Relaxed point defects in Ag2W2O7 (P-1)

Each is one defect in a periodic cell, named by the atoms that it adds and removes. Nearby atoms may have rearranged, and its site needn't be the most stable one. Unless it was free, the lattice is the bulk crystal's, which may come from another functional.

One O vacancy (Ag16O55W16), relaxed in r2SCAN:
87
Lattice="-6.4595 -2.1322 -7.407 7.2894 4.6095 -7.0874 -2.6187 -11.2645 -14.5722" pbc="T T T"
W -3.466 -9.888 -27.096
Ag -0.385 -8.59 -25.232
O -1.527 -5.798 -23.92
W 0.365 -5.657 -23.722
Ag -3.071 -8.655 -23.62
O 0.235 -7.802 -23.115
O -3.993 -10.417 -22.346
O -8.202 -12.415 -21.953
O -2.223 -7.621 -21.804
O -0.407 -5.687 -21.767
W -0.328 -8.038 -21.391
O 1.3 -7.627 -20.576
O -2.83 -5.495 -20.393
O 3.075 -5.548 -20.295
Ag 0.508 -4.616 -19.983
W -3.05 -7.728 -19.811
O -3.137 -9.451 -19.594
O -1.145 -7.498 -19.617
Ag -7.03 -10.793 -19.413
Ag -2.179 -4.427 -18.48
Ag -4.542 -11.022 -18.392
O -3.574 -7.07 -18.255
Ag 3.849 -4.542 -18.337
O 2.471 -7.121 -18.114
O 1.381 -4.005 -18.045
Ag -0.015 -6.591 -17.857
O -6.76 -8.67 -17.255
O -2.851 -10.465 -16.738
O -0.908 -8.489 -16.739
O -1.076 -3.598 -16.691
O 0.873 -1.642 -16.69
W 0.822 -3.362 -16.485
Ag -2.69 -6.404 -16.363
O 0.65 -5.573 -15.892
O -5.266 -10.359 -15.792
O -3.538 -3.42 -15.74
O 2.484 -3.529 -15.53
O -3.529 -8.223 -15.094
O -1.756 -1.358 -15.052
W -3.573 -9.925 -14.906
W -1.909 -3.058 -14.908
O 4.275 -1.45 -14.908
W 4.117 -3.148 -14.725
O -1.783 -5.39 -14.578
O 0.005 -3.452 -14.502
W -5.9 -5.704 -14.383
O -6.04 -7.411 -14.25
W 0.118 -5.767 -14.158
W 1.86 1.125 -14.121
O 1.753 -0.58 -13.971
O -0.027 -7.469 -13.912
O -4.256 -5.336 -13.547
O 1.755 -5.372 -13.34
O 3.497 1.502 -13.317
O -2.446 -3.29 -13.175
Ag 0.888 -2.391 -12.719
W -2.613 -5.463 -12.593
O -2.612 -7.195 -12.384
O -0.709 -5.198 -12.394
O -0.852 -0.349 -12.329
O 1.046 1.662 -12.348
O 5.151 -0.405 -12.25
Ag -1.787 -2.226 -11.221
O -3.142 -4.844 -11.015
O -4.265 -1.714 -10.967
O 1.788 -1.718 -10.827
O 4.666 1.898 -10.806
Ag -5.614 -4.34 -10.729
Ag 0.361 -4.339 -10.595
O -0.647 -1.346 -9.451
O 1.301 0.644 -9.459
W 1.247 -1.081 -9.26
Ag -2.349 -4.15 -9.099
Ag 5.478 2.642 -8.913
O -4.929 -3.263 -8.785
O 1.095 -3.328 -8.707
O -3.107 -1.26 -8.479
W -1.484 -0.862 -7.646
O -1.338 -3.198 -7.355
O 0.446 -1.237 -7.278
O 6.397 3.612 -7.109
O 2.17 1.523 -6.676
O -1.952 -1.126 -5.912
Ag 1.252 -0.256 -5.422
W -2.115 -3.281 -5.315
O -0.213 -3.048 -5.168
W 1.66 1.047 -1.988
